Relaxed structures from a DFT study of HexSH adsorbed on bare Cu2O(111)

They can include metastable forms and reference structures, such as a clean host or a free molecule. Learned potentials proposed many of the starting structures, and made any amorphous part.

A slab (6 C, 64 Cu, 14 H, 32 O and 1 S atoms), relaxed in r2SCAN+rVV10 with the first 48 atoms held:
117
Lattice="11.9648 0 0 -5.9824 10.3618 0 0 0 33" pbc="T T F"
O 3.5 1.739 5
O 9.482 1.739 5
O 0.509 6.92 5
O 6.491 6.92 5
Cu -1.04 2.603 5.627
Cu 4.942 2.603 5.627
Cu -4.031 7.784 5.627
Cu 1.951 7.784 5.627
Cu 3.378 0.077 5.687
Cu 9.361 0.077 5.687
Cu 2.124 2.662 5.716
Cu 8.107 2.662 5.716
Cu 0.387 5.258 5.687
Cu 6.369 5.258 5.687
Cu -0.867 7.843 5.716
Cu 5.116 7.843 5.716
O 0.505 3.472 6.111
O 6.487 3.472 6.111
O -2.486 8.653 6.111
O 3.496 8.653 6.111
Cu -2.011 4.684 6.224
Cu 3.971 4.684 6.224
Cu -5.002 9.865 6.224
Cu 0.98 9.865 6.224
O -0.15 0.395 7.472
O 5.833 0.395 7.472
O -3.141 5.576 7.472
O 2.841 5.576 7.472
Cu 0.05 3.676 7.914
Cu 6.032 3.676 7.914
Cu -2.941 8.857 7.914
Cu 3.041 8.857 7.914
Cu 1.334 1.229 8.211
Cu 4.325 1.218 8.158
Cu 7.316 1.229 8.211
Cu 10.307 1.218 8.158
Cu -1.658 6.41 8.211
Cu 1.334 6.399 8.158
Cu 4.325 6.41 8.211
Cu 7.316 6.399 8.158
Cu 2.772 3.872 8.253
Cu 8.754 3.872 8.253
Cu -0.219 9.053 8.253
Cu 5.763 9.053 8.253
O 2.842 2.11 8.836
O 8.824 2.11 8.836
O -0.149 7.291 8.836
O 5.833 7.291 8.836
O -0.199 3.831 9.745
O -3.363 9.086 9.716
O 2.639 9.093 9.717
O 5.774 3.801 9.751
Cu -3.227 7.321 10.281
Cu 2.769 7.323 10.266
Cu -1.676 4.711 10.424
Cu 1.325 4.686 10.364
Cu 4.308 4.705 10.424
Cu 7.297 4.669 10.353
Cu -4.849 9.942 10.442
Cu 1.14 9.922 10.435
Cu 4.115 9.944 10.444
Cu -0.27 2.127 10.478
Cu 5.709 2.083 10.462
Cu -1.887 9.928 10.466
Cu 5.506 7.382 10.65
Cu 2.795 2.144 10.661
Cu 8.774 2.18 10.665
Cu -0.448 7.386 10.655
O -3.186 5.59 10.987
O 2.808 5.599 11
O 5.615 0.359 11.169
O 11.59 0.403 11.168
Cu 7.77 6.316 12.402
Cu 1.825 6.404 12.398
O 2.777 2.226 12.497
O 8.744 2.297 12.503
O -0.869 7.521 12.465
O 5.053 7.509 12.454
Cu 1.214 3.2 12.716
Cu 2.444 0.425 12.76
Cu -1.617 3.17 12.786
Cu 4.359 3.154 12.75
Cu 7.173 3.215 12.824
Cu -0.48 5.762 12.845
Cu 8.389 0.536 12.9
Cu 5.454 5.755 12.857
Cu -2.508 8.252 12.878
Cu 3.464 8.337 12.898
Cu 6.621 8.342 12.942
Cu -0.303 0.828 12.99
Cu 5.8 0.98 12.95
Cu 0.662 8.408 12.981
O -0.196 4.089 13.427
O 5.732 4.092 13.474
O -3.886 9.19 13.578
O 2.099 9.274 13.629
H 4.746 0.063 14.461
H 5.882 1.492 14.718
H 3.6 2.18 15.029
H 1.451 2.428 14.982
S -0.204 0.678 15.147
H -5.239 10.07 15.119
C 5.188 0.754 15.213
H 0.882 9.83 15.689
C 4.051 1.573 15.823
C 0.874 2.014 15.812
H -3.303 10.276 15.808
H 0.172 2.783 16.133
C 0.038 10.302 16.194
C 2.981 0.715 16.496
H 4.47 2.28 16.547
H -0.564 9.517 16.656
C 1.763 1.526 16.948
H 6.408 0.583 16.988
H 3.409 0.217 17.37
H 2.109 2.412 17.493
H 1.163 0.945 17.654

A slab (6 C, 64 Cu, 14 H, 32 O and 1 S atoms), relaxed in r2SCAN+rVV10 with the first 48 atoms held:
117
Lattice="11.9648 0 0 -5.9824 10.3618 0 0 0 33" pbc="T T F"
O 3.5 1.739 5
O 9.482 1.739 5
O 0.509 6.92 5
O 6.491 6.92 5
Cu -1.04 2.603 5.627
Cu 4.942 2.603 5.627
Cu -4.031 7.784 5.627
Cu 1.951 7.784 5.627
Cu 3.378 0.077 5.687
Cu 9.361 0.077 5.687
Cu 2.124 2.662 5.716
Cu 8.107 2.662 5.716
Cu 0.387 5.258 5.687
Cu 6.369 5.258 5.687
Cu -0.867 7.843 5.716
Cu 5.116 7.843 5.716
O 0.505 3.472 6.111
O 6.487 3.472 6.111
O -2.486 8.653 6.111
O 3.496 8.653 6.111
Cu -2.011 4.684 6.224
Cu 3.971 4.684 6.224
Cu -5.002 9.865 6.224
Cu 0.98 9.865 6.224
O -0.15 0.395 7.472
O 5.833 0.395 7.472
O -3.141 5.576 7.472
O 2.841 5.576 7.472
Cu 0.05 3.676 7.914
Cu 6.032 3.676 7.914
Cu -2.941 8.857 7.914
Cu 3.041 8.857 7.914
Cu 1.334 1.229 8.211
Cu 4.325 1.218 8.158
Cu 7.316 1.229 8.211
Cu 10.307 1.218 8.158
Cu -1.658 6.41 8.211
Cu 1.334 6.399 8.158
Cu 4.325 6.41 8.211
Cu 7.316 6.399 8.158
Cu 2.772 3.872 8.253
Cu 8.754 3.872 8.253
Cu -0.219 9.053 8.253
Cu 5.763 9.053 8.253
O 2.842 2.11 8.836
O 8.824 2.11 8.836
O -0.149 7.291 8.836
O 5.833 7.291 8.836
O -0.234 3.868 9.736
O -3.249 8.92 9.742
O 2.728 9.069 9.732
O 5.74 3.721 9.753
Cu 4.271 4.689 10.324
Cu 1.266 4.783 10.337
Cu -4.729 9.893 10.295
Cu -0.226 2.15 10.428
Cu 7.251 4.609 10.378
Cu -3.219 7.2 10.443
Cu 2.776 7.353 10.426
Cu 4.23 9.942 10.375
Cu 5.717 2 10.456
Cu -1.732 4.669 10.48
Cu -1.752 9.735 10.48
Cu 1.229 9.87 10.477
Cu 2.728 1.804 10.653
Cu 8.768 2.083 10.659
Cu 5.69 7.037 10.658
Cu -0.164 7.225 10.668
O -0.232 0.41 11.027
O 2.804 5.607 11
O 8.711 5.485 11.142
O 5.68 0.291 11.187
Cu 2.781 4.369 12.419
Cu 5.963 9.507 12.416
O 2.574 1.389 12.466
O 8.721 2.077 12.494
O 5.516 6.654 12.475
O -0.114 7.159 12.507
Cu 8.769 0.236 12.739
Cu -1.643 2.97 12.735
Cu 8.012 5.016 12.844
Cu -0.002 5.327 12.76
Cu -1.822 7.801 12.798
Cu 1.416 8.136 12.803
Cu 1.222 2.581 12.852
Cu 7.041 2.724 12.886
Cu 4.204 7.878 12.869
Cu -3.523 9.953 12.89
Cu 6.039 0.109 13.016
Cu 4.042 2.379 12.967
Cu 5.461 4.885 12.977
Cu 7.084 7.471 12.999
O -0.106 3.647 13.414
O 2.893 8.942 13.47
O -3.39 8.283 13.573
O 5.47 3.218 13.673
H 8.201 4.876 14.718
H 8.764 0.871 14.956
S 5.727 0.095 15.145
H -1.312 5.492 15.104
H 9.759 3.07 15.21
H 5.488 1.409 15.349
H 7.168 2.714 15.363
H -2.42 6.826 15.479
C 8.69 4.847 15.735
C -2.113 5.822 15.774
H 1.648 9.32 15.912
C 8.329 0.999 15.955
C 9.089 3.407 16.015
C 7.905 2.45 16.131
C 1.27 10.312 16.164
H 7.885 5.168 16.407
H 9.134 0.759 16.662
H -1.696 5.87 16.784
H 9.69 3.374 16.932
H 7.403 2.591 17.097
H 0.909 10.301 17.194

A slab (6 C, 64 Cu, 14 H, 32 O and 1 S atoms), relaxed in r2SCAN+rVV10 with the first 48 atoms held:
117
Lattice="11.9648 0 0 -5.9824 10.3618 0 0 0 33" pbc="T T F"
O 3.5 1.739 5
O 9.482 1.739 5
O 0.509 6.92 5
O 6.491 6.92 5
Cu -1.04 2.603 5.627
Cu 4.942 2.603 5.627
Cu -4.031 7.784 5.627
Cu 1.951 7.784 5.627
Cu 3.378 0.077 5.687
Cu 9.361 0.077 5.687
Cu 2.124 2.662 5.716
Cu 8.107 2.662 5.716
Cu 0.387 5.258 5.687
Cu 6.369 5.258 5.687
Cu -0.867 7.843 5.716
Cu 5.116 7.843 5.716
O 0.505 3.472 6.111
O 6.487 3.472 6.111
O -2.486 8.653 6.111
O 3.496 8.653 6.111
Cu -2.011 4.684 6.224
Cu 3.971 4.684 6.224
Cu -5.002 9.865 6.224
Cu 0.98 9.865 6.224
O -0.15 0.395 7.472
O 5.833 0.395 7.472
O -3.141 5.576 7.472
O 2.841 5.576 7.472
Cu 0.05 3.676 7.914
Cu 6.032 3.676 7.914
Cu -2.941 8.857 7.914
Cu 3.041 8.857 7.914
Cu 1.334 1.229 8.211
Cu 4.325 1.218 8.158
Cu 7.316 1.229 8.211
Cu 10.307 1.218 8.158
Cu -1.658 6.41 8.211
Cu 1.334 6.399 8.158
Cu 4.325 6.41 8.211
Cu 7.316 6.399 8.158
Cu 2.772 3.872 8.253
Cu 8.754 3.872 8.253
Cu -0.219 9.053 8.253
Cu 5.763 9.053 8.253
O 2.842 2.11 8.836
O 8.824 2.11 8.836
O -0.149 7.291 8.836
O 5.833 7.291 8.836
O -0.264 3.714 9.746
O 5.738 3.904 9.734
O -3.218 9.07 9.737
O 2.745 8.901 9.751
Cu -1.721 4.713 10.307
Cu 1.283 9.891 10.315
Cu 5.773 2.184 10.415
Cu 7.251 4.77 10.367
Cu -3.193 7.353 10.43
Cu -1.715 9.96 10.358
Cu -0.249 2.002 10.465
Cu 1.224 4.552 10.468
Cu 4.216 4.683 10.457
Cu 2.733 7.179 10.453
Cu 4.239 9.74 10.471
Cu -4.724 9.86 10.477
Cu 8.757 1.855 10.659
Cu 2.802 2.056 10.665
Cu -0.238 7.012 10.654
Cu 5.826 7.248 10.66
O 5.789 0.444 11.002
O -3.197 5.612 11.022
O 11.688 0.282 11.17
O 2.678 5.46 11.167
O 8.639 1.51 12.48
O 2.838 2.014 12.503
Cu 8.982 4.407 12.461
O -0.355 6.666 12.476
O 5.862 7.207 12.494
Cu -0.074 9.613 12.458
Cu -4.518 8.15 12.715
Cu 2.899 0.2 12.825
Cu 7.275 2.691 12.843
Cu 4.419 2.938 12.753
Cu 5.882 5.375 12.753
Cu 4.151 7.861 12.755
Cu 1.168 2.679 12.894
Cu -0.477 4.886 12.944
Cu -1.699 7.857 12.879
Cu 2.472 10.077 12.862
Cu 11.823 0.018 13.011
Cu 10.155 2.404 13.031
Cu 3.141 5.253 12.969
Cu 1.147 7.606 12.976
O 5.915 3.702 13.435
O -3.044 8.882 13.479
O 2.63 8.425 13.593
O -0.359 3.243 13.682
H 3.536 4.467 14.609
H 2.721 6.133 14.6
H 6.279 7.89 14.911
H 4.185 9.647 14.965
H 5.187 6.085 15.084
S 5.439 10.141 15.118
C 3.191 5.338 15.23
H 1.295 4.361 15.631
C 6.214 8.593 15.743
C 4.436 5.945 15.872
H 3.544 7.901 15.94
H -4.734 8.9 15.992
C 2.122 4.816 16.18
H 4.87 5.222 16.571
C 4.178 7.274 16.58
H 2.543 4.062 16.849
H 1.717 5.626 16.79
C 5.472 8.01 16.94
H 6.155 7.31 17.433
H 3.606 7.101 17.496
H 5.269 8.806 17.662

A slab (6 C, 64 Cu, 14 H, 32 O and 1 S atoms), relaxed in r2SCAN+rVV10 with the first 48 atoms held:
117
Lattice="11.9648 0 0 -5.9824 10.3618 0 0 0 33" pbc="T T F"
O 3.5 1.739 5
O 9.482 1.739 5
O 0.509 6.92 5
O 6.491 6.92 5
Cu -1.04 2.603 5.627
Cu 4.942 2.603 5.627
Cu -4.031 7.784 5.627
Cu 1.951 7.784 5.627
Cu 3.378 0.077 5.687
Cu 9.361 0.077 5.687
Cu 2.124 2.662 5.716
Cu 8.107 2.662 5.716
Cu 0.387 5.258 5.687
Cu 6.369 5.258 5.687
Cu -0.867 7.843 5.716
Cu 5.116 7.843 5.716
O 0.505 3.472 6.111
O 6.487 3.472 6.111
O -2.486 8.653 6.111
O 3.496 8.653 6.111
Cu -2.011 4.684 6.224
Cu 3.971 4.684 6.224
Cu -5.002 9.865 6.224
Cu 0.98 9.865 6.224
O -0.15 0.395 7.472
O 5.833 0.395 7.472
O -3.141 5.576 7.472
O 2.841 5.576 7.472
Cu 0.05 3.676 7.914
Cu 6.032 3.676 7.914
Cu -2.941 8.857 7.914
Cu 3.041 8.857 7.914
Cu 1.334 1.229 8.211
Cu 4.325 1.218 8.158
Cu 7.316 1.229 8.211
Cu 10.307 1.218 8.158
Cu -1.658 6.41 8.211
Cu 1.334 6.399 8.158
Cu 4.325 6.41 8.211
Cu 7.316 6.399 8.158
Cu 2.772 3.872 8.253
Cu 8.754 3.872 8.253
Cu -0.219 9.053 8.253
Cu 5.763 9.053 8.253
O 2.842 2.11 8.836
O 8.824 2.11 8.836
O -0.149 7.291 8.836
O 5.833 7.291 8.836
O 5.708 3.891 9.736
O -3.253 8.928 9.743
O 2.679 9.109 9.723
O -0.178 3.698 9.755
Cu 1.267 4.727 10.305
Cu 7.301 4.667 10.305
Cu -1.763 9.896 10.306
Cu 4.223 4.793 10.379
Cu -3.166 7.19 10.384
Cu 2.697 7.399 10.432
Cu 1.203 9.999 10.406
Cu -0.203 1.987 10.467
Cu 5.683 2.186 10.457
Cu -1.657 4.548 10.454
Cu -4.742 9.76 10.466
Cu 4.206 9.869 10.457
Cu 2.785 1.85 10.652
Cu 8.684 2.146 10.664
Cu -0.201 7.044 10.662
Cu 5.6 7.263 10.659
O -3.13 5.464 11.05
O 2.72 5.661 11.03
O 5.665 0.455 11.075
O 11.728 0.269 11.17
O 2.817 1.495 12.468
O 8.531 2.236 12.5
Cu 2.49 4.483 12.489
O -0.2 6.745 12.498
O 5.365 7.248 12.495
Cu -0.646 9.667 12.545
Cu 7.775 5.481 12.617
Cu 8.444 0.414 12.792
Cu 10.262 2.774 12.843
Cu 3.846 8.253 12.79
Cu -3.167 10.026 12.78
Cu 1.306 2.438 12.944
Cu 4.14 2.727 12.862
Cu 6.961 3.13 12.878
Cu -0.027 4.952 12.904
Cu -1.787 7.581 12.933
Cu 7.079 7.817 12.884
Cu 1.096 7.994 12.897
Cu 11.467 0.128 13.005
Cu 5.385 5.459 12.952
O -3.296 8.368 13.522
O 2.394 9.101 13.47
O -0.136 3.286 13.599
O 5.422 3.773 13.581
H -1.357 10.247 14.72
H 2.12 0.035 15.118
H 4.847 1.601 15.056
S 5.306 10.065 15.104
H 3.964 10.182 15.201
H 2.352 1.771 15.293
H 6.966 0.34 15.409
C 4.818 0.612 15.532
H -0.202 2.037 15.545
C 2.305 0.829 15.856
C 6.17 0.31 16.159
C -0.206 1.143 16.173
C 3.654 0.563 16.516
H 0.2 9.676 16.609
C 1.141 0.894 16.835
H 6.409 1.038 16.939
H 10.961 1.217 16.912
H -2.35 9.944 17.005
H 3.827 1.303 17.308
H -4.887 10.335 17.427
H 1.307 1.714 17.543

A slab (64 Cu and 32 O atoms), relaxed in r2SCAN+rVV10 with the first 48 atoms held:
96
Lattice="11.9648 0 0 -5.9824 10.3618 0 0 0 26" pbc="T T F"
O 3.5 1.739 5
O 9.482 1.739 5
O 0.509 6.92 5
O 6.491 6.92 5
Cu -1.04 2.603 5.627
Cu 4.942 2.603 5.627
Cu -4.031 7.784 5.627
Cu 1.951 7.784 5.627
Cu 3.378 0.077 5.687
Cu 9.361 0.077 5.687
Cu 2.124 2.662 5.716
Cu 8.107 2.662 5.716
Cu 0.387 5.258 5.687
Cu 6.369 5.258 5.687
Cu -0.867 7.843 5.716
Cu 5.116 7.843 5.716
O 0.505 3.472 6.111
O 6.487 3.472 6.111
O -2.486 8.653 6.111
O 3.496 8.653 6.111
Cu -2.011 4.684 6.224
Cu 3.971 4.684 6.224
Cu -5.002 9.865 6.224
Cu 0.98 9.865 6.224
O -0.15 0.395 7.472
O 5.833 0.395 7.472
O -3.141 5.576 7.472
O 2.841 5.576 7.472
Cu 0.05 3.676 7.914
Cu 6.032 3.676 7.914
Cu -2.941 8.857 7.914
Cu 3.041 8.857 7.914
Cu 1.334 1.229 8.211
Cu 4.325 1.218 8.158
Cu 7.316 1.229 8.211
Cu 10.307 1.218 8.158
Cu -1.658 6.41 8.211
Cu 1.334 6.399 8.158
Cu 4.325 6.41 8.211
Cu 7.316 6.399 8.158
Cu 2.772 3.872 8.253
Cu 8.754 3.872 8.253
Cu -0.219 9.053 8.253
Cu 5.763 9.053 8.253
O 2.842 2.11 8.836
O 8.824 2.11 8.836
O -0.149 7.291 8.836
O 5.833 7.291 8.836
O -3.363 9.057 9.713
O 2.619 9.057 9.713
O -0.127 3.861 9.753
O 5.855 3.861 9.753
Cu -0.274 2.093 10.305
Cu 5.706 2.093 10.305
Cu -3.174 7.296 10.276
Cu 2.808 7.296 10.276
Cu 1.395 4.708 10.391
Cu 7.378 4.706 10.391
Cu -4.867 9.897 10.396
Cu -1.891 9.918 10.427
Cu 1.114 9.896 10.396
Cu 4.093 9.918 10.424
Cu -1.587 4.748 10.45
Cu 4.395 4.747 10.451
Cu 2.963 2.252 10.67
Cu 8.947 2.256 10.67
Cu -0.398 7.42 10.663
Cu 5.581 7.418 10.663
O 5.6 0.385 11.077
O 11.582 0.385 11.076
O -3.1 5.59 11.057
O 2.882 5.59 11.057
O 3.147 2.397 12.514
O 9.137 2.407 12.514
Cu 2.04 6.496 12.489
Cu 8.02 6.492 12.488
O -0.73 7.588 12.492
O 5.248 7.583 12.492
Cu 0.342 1.291 12.574
Cu 6.334 1.294 12.568
Cu 2.674 0.652 12.886
Cu 8.663 0.662 12.885
Cu -1.223 3.244 12.884
Cu 4.752 3.236 12.879
Cu 1.598 3.316 12.938
Cu 7.582 3.319 12.935
Cu -0.261 5.844 12.878
Cu 5.719 5.839 12.877
Cu -2.338 8.421 12.857
Cu 3.645 8.426 12.857
Cu 0.815 8.507 12.929
Cu 6.793 8.499 12.932
O 0.157 4.218 13.528
O 6.133 4.21 13.522
O -3.72 9.38 13.522
O 2.266 9.391 13.52

A slab (6 C, 64 Cu, 14 H, 32 O and 1 S atoms), relaxed in r2SCAN+rVV10 with the first 48 atoms held:
117
Lattice="11.9648 0 0 -5.9824 10.3618 0 0 0 33" pbc="T T F"
O 3.5 1.739 5
O 9.482 1.739 5
O 0.509 6.92 5
O 6.491 6.92 5
Cu -1.04 2.603 5.627
Cu 4.942 2.603 5.627
Cu -4.031 7.784 5.627
Cu 1.951 7.784 5.627
Cu 3.378 0.077 5.687
Cu 9.361 0.077 5.687
Cu 2.124 2.662 5.716
Cu 8.107 2.662 5.716
Cu 0.387 5.258 5.687
Cu 6.369 5.258 5.687
Cu -0.867 7.843 5.716
Cu 5.116 7.843 5.716
O 0.505 3.472 6.111
O 6.487 3.472 6.111
O -2.486 8.653 6.111
O 3.496 8.653 6.111
Cu -2.011 4.684 6.224
Cu 3.971 4.684 6.224
Cu -5.002 9.865 6.224
Cu 0.98 9.865 6.224
O -0.15 0.395 7.472
O 5.833 0.395 7.472
O -3.141 5.576 7.472
O 2.841 5.576 7.472
Cu 0.05 3.676 7.914
Cu 6.032 3.676 7.914
Cu -2.941 8.857 7.914
Cu 3.041 8.857 7.914
Cu 1.334 1.229 8.211
Cu 4.325 1.218 8.158
Cu 7.316 1.229 8.211
Cu 10.307 1.218 8.158
Cu -1.658 6.41 8.211
Cu 1.334 6.399 8.158
Cu 4.325 6.41 8.211
Cu 7.316 6.399 8.158
Cu 2.772 3.872 8.253
Cu 8.754 3.872 8.253
Cu -0.219 9.053 8.253
Cu 5.763 9.053 8.253
O 2.842 2.11 8.836
O 8.824 2.11 8.836
O -0.149 7.291 8.836
O 5.833 7.291 8.836
O -0.138 3.89 9.749
O -3.274 9.01 9.736
O 2.697 9.014 9.734
O 5.856 3.899 9.751
Cu -0.236 2.122 10.302
Cu 5.763 2.125 10.291
Cu 1.361 4.742 10.438
Cu 7.362 4.742 10.438
Cu -3.179 7.297 10.45
Cu -4.784 9.87 10.371
Cu -1.786 9.883 10.414
Cu 1.193 9.871 10.388
Cu 4.188 9.877 10.418
Cu -1.596 4.763 10.482
Cu 4.382 4.765 10.451
Cu 2.787 7.311 10.467
Cu 3.057 2.216 10.663
Cu 9.011 2.216 10.668
Cu -0.206 7.321 10.665
Cu 5.774 7.374 10.66
O 5.688 0.406 11.027
O 11.672 0.396 11.018
O 2.869 5.577 11.139
O -3.109 5.577 11.16
Cu 0.709 1.149 12.431
Cu 6.616 1.201 12.469
O 3.424 2.342 12.483
O 9.336 2.329 12.496
O -0.279 7.404 12.501
O 5.728 7.504 12.493
Cu 4.124 8.386 12.75
Cu 0.084 5.624 12.813
Cu -1.858 8.331 12.758
Cu -4.67 8.432 12.808
Cu 1.254 8.395 12.784
Cu 3.03 0.585 12.875
Cu 8.936 0.573 12.886
Cu -0.988 3.078 12.89
Cu 5.008 3.171 12.931
Cu 6.051 5.72 12.854
Cu -3.345 6.168 12.941
Cu 1.864 3.184 12.974
Cu 7.799 3.217 12.995
Cu 2.993 5.9 12.963
O -3.224 9.28 13.482
O 2.694 9.252 13.462
O 0.394 4.013 13.592
O 6.379 4.118 13.633
H -2.524 5.362 14.437
H -3.767 6.704 14.775
S 3.305 6.321 15.045
H 2.512 7.414 15.113
C -2.988 6.034 15.201
H -1.512 7.588 15.166
H 1.57 4.691 15.446
H -0.419 5.341 15.504
H 8.442 5.352 15.865
C -1.893 6.843 15.877
C 2.296 5.187 16.091
H 0.726 7.514 16.11
C -0.74 5.966 16.346
H 3.019 4.447 16.435
H -2.315 7.41 16.713
C 0.44 6.774 16.87
H -1.087 5.274 17.124
C 1.642 5.914 17.259
H 0.129 7.358 17.742
H 2.39 6.518 17.78
H 1.312 5.148 17.97

A slab (6 C, 64 Cu, 14 H, 32 O and 1 S atoms), relaxed in r2SCAN+rVV10 with the first 48 atoms held:
117
Lattice="11.9648 0 0 -5.9824 10.3618 0 0 0 33" pbc="T T F"
O 3.5 1.739 5
O 9.482 1.739 5
O 0.509 6.92 5
O 6.491 6.92 5
Cu -1.04 2.603 5.627
Cu 4.942 2.603 5.627
Cu -4.031 7.784 5.627
Cu 1.951 7.784 5.627
Cu 3.378 0.077 5.687
Cu 9.361 0.077 5.687
Cu 2.124 2.662 5.716
Cu 8.107 2.662 5.716
Cu 0.387 5.258 5.687
Cu 6.369 5.258 5.687
Cu -0.867 7.843 5.716
Cu 5.116 7.843 5.716
O 0.505 3.472 6.111
O 6.487 3.472 6.111
O -2.486 8.653 6.111
O 3.496 8.653 6.111
Cu -2.011 4.684 6.224
Cu 3.971 4.684 6.224
Cu -5.002 9.865 6.224
Cu 0.98 9.865 6.224
O -0.15 0.395 7.472
O 5.833 0.395 7.472
O -3.141 5.576 7.472
O 2.841 5.576 7.472
Cu 0.05 3.676 7.914
Cu 6.032 3.676 7.914
Cu -2.941 8.857 7.914
Cu 3.041 8.857 7.914
Cu 1.334 1.229 8.211
Cu 4.325 1.218 8.158
Cu 7.316 1.229 8.211
Cu 10.307 1.218 8.158
Cu -1.658 6.41 8.211
Cu 1.334 6.399 8.158
Cu 4.325 6.41 8.211
Cu 7.316 6.399 8.158
Cu 2.772 3.872 8.253
Cu 8.754 3.872 8.253
Cu -0.219 9.053 8.253
Cu 5.763 9.053 8.253
O 2.842 2.11 8.836
O 8.824 2.11 8.836
O -0.149 7.291 8.836
O 5.833 7.291 8.836
O -0.15 3.864 9.745
O -3.405 9.032 9.71
O 2.7 9.081 9.734
O 5.785 3.836 9.751
Cu 5.687 2.069 10.321
Cu -3.216 7.28 10.292
Cu 2.796 7.314 10.306
Cu -1.636 4.726 10.423
Cu 1.369 4.71 10.395
Cu 7.308 4.686 10.379
Cu -1.918 9.881 10.41
Cu 1.164 9.887 10.386
Cu -0.216 2.159 10.48
Cu 4.33 4.736 10.456
Cu -4.847 9.932 10.455
Cu 4.168 9.954 10.46
Cu 2.869 2.137 10.665
Cu 8.842 2.218 10.668
Cu -0.416 7.443 10.654
Cu 5.555 7.4 10.655
O 5.601 0.328 11.017
O -3.156 5.559 11.028
O 2.836 5.609 11.081
O 11.63 0.445 11.186
O 2.941 2.196 12.502
O 8.877 2.368 12.511
Cu 7.915 6.369 12.478
Cu 2.012 6.487 12.546
O 5.166 7.521 12.47
O -0.737 7.614 12.48
Cu 6.144 1.157 12.626
Cu -1.476 3.23 12.737
Cu 1.372 3.174 12.686
Cu 2.56 0.421 12.827
Cu 4.522 3.088 12.846
Cu 5.571 5.75 12.834
Cu -0.338 5.842 12.793
Cu 7.316 3.256 12.931
Cu -2.393 8.298 12.924
Cu 3.611 8.414 12.909
Cu 8.52 0.619 12.957
Cu -0.204 0.785 13.02
Cu 6.715 8.366 12.992
Cu 0.794 8.512 12.995
O -0.027 4.149 13.307
O 5.852 4.109 13.531
O -3.793 9.196 13.637
O 2.249 9.346 13.651
H 2.908 6.343 14.773
H 1.987 2.406 14.953
S -0.285 0.656 15.17
H 3.705 4.114 15.281
H 1.148 4.678 15.322
H 0.903 0.049 15.395
H -0.508 2.99 15.366
H 5.394 6.117 15.358
H 4.744 7.739 15.648
C 3.271 6.148 15.803
C 0.085 2.281 15.947
C 1.552 2.677 15.923
C 4.682 6.693 15.958
C 1.713 4.182 16.119
C 3.163 4.652 16.07
H 2.583 6.698 16.454
H 2.107 2.115 16.683
H -0.312 2.232 16.962
H 3.675 4.404 17.008
H 5.009 6.631 17
H 1.255 4.493 17.066

A slab (6 C, 64 Cu, 14 H, 32 O and 1 S atoms), relaxed in r2SCAN+rVV10 with the first 48 atoms held:
117
Lattice="11.9648 0 0 -5.9824 10.3618 0 0 0 33" pbc="T T F"
O 3.5 1.739 5
O 9.482 1.739 5
O 0.509 6.92 5
O 6.491 6.92 5
Cu -1.04 2.603 5.627
Cu 4.942 2.603 5.627
Cu -4.031 7.784 5.627
Cu 1.951 7.784 5.627
Cu 3.378 0.077 5.687
Cu 9.361 0.077 5.687
Cu 2.124 2.662 5.716
Cu 8.107 2.662 5.716
Cu 0.387 5.258 5.687
Cu 6.369 5.258 5.687
Cu -0.867 7.843 5.716
Cu 5.116 7.843 5.716
O 0.505 3.472 6.111
O 6.487 3.472 6.111
O -2.486 8.653 6.111
O 3.496 8.653 6.111
Cu -2.011 4.684 6.224
Cu 3.971 4.684 6.224
Cu -5.002 9.865 6.224
Cu 0.98 9.865 6.224
O -0.15 0.395 7.472
O 5.833 0.395 7.472
O -3.141 5.576 7.472
O 2.841 5.576 7.472
Cu 0.05 3.676 7.914
Cu 6.032 3.676 7.914
Cu -2.941 8.857 7.914
Cu 3.041 8.857 7.914
Cu 1.334 1.229 8.211
Cu 4.325 1.218 8.158
Cu 7.316 1.229 8.211
Cu 10.307 1.218 8.158
Cu -1.658 6.41 8.211
Cu 1.334 6.399 8.158
Cu 4.325 6.41 8.211
Cu 7.316 6.399 8.158
Cu 2.772 3.872 8.253
Cu 8.754 3.872 8.253
Cu -0.219 9.053 8.253
Cu 5.763 9.053 8.253
O 2.842 2.11 8.836
O 8.824 2.11 8.836
O -0.149 7.291 8.836
O 5.833 7.291 8.836
O -0.202 3.84 9.744
O 5.773 3.809 9.749
O -3.358 9.077 9.718
O 2.642 9.08 9.718
Cu -3.222 7.312 10.28
Cu 2.772 7.31 10.268
Cu -1.68 4.714 10.428
Cu 1.324 4.685 10.369
Cu 4.305 4.708 10.428
Cu 7.295 4.673 10.358
Cu -4.841 9.94 10.439
Cu 1.146 9.917 10.426
Cu 4.12 9.938 10.431
Cu -0.268 2.134 10.47
Cu 5.712 2.092 10.461
Cu -1.88 9.925 10.454
Cu 2.791 2.139 10.662
Cu 8.77 2.172 10.664
Cu -0.454 7.386 10.656
Cu 5.509 7.388 10.652
O -3.191 5.585 11.004
O 2.804 5.592 11.016
O 5.622 0.363 11.148
O 11.593 0.407 11.146
Cu 1.811 6.418 12.395
Cu 7.77 6.355 12.4
O 2.78 2.219 12.498
O 8.74 2.276 12.502
O -0.887 7.52 12.467
O 5.05 7.522 12.456
Cu 4.367 3.147 12.741
Cu 1.215 3.177 12.739
Cu 2.422 0.426 12.78
Cu -1.621 3.149 12.78
Cu 7.162 3.178 12.827
Cu -0.491 5.756 12.833
Cu 5.456 5.763 12.84
Cu 8.39 0.514 12.894
Cu -2.513 8.266 12.904
Cu 3.453 8.334 12.909
Cu -0.368 0.759 12.982
Cu 5.8 0.922 12.951
Cu 0.639 8.408 12.995
Cu 6.61 8.358 12.966
O -0.202 4.08 13.41
O 5.739 4.097 13.453
O -3.893 9.198 13.612
O 2.081 9.263 13.641
H 4.508 0.762 14.284
H 6.257 0.694 14.905
S 11.642 0.514 15.125
H 3.028 2.543 15.138
H -5.134 10.191 15.112
C 5.185 0.761 15.178
H 0.784 2.661 15.22
H 5.415 2.858 15.559
H -1.032 10.178 15.674
C 0.286 2.035 15.961
C 4.907 2.005 16.017
C 3.422 2.337 16.142
H 2.559 0.354 16.192
H -0.628 2.551 16.258
H 3.32 3.271 16.705
C 2.585 1.254 16.819
H 5.343 1.865 17.012
C 1.165 1.71 17.16
H 0.667 0.961 17.783
H 3.077 0.952 17.751
H 1.23 2.623 17.764
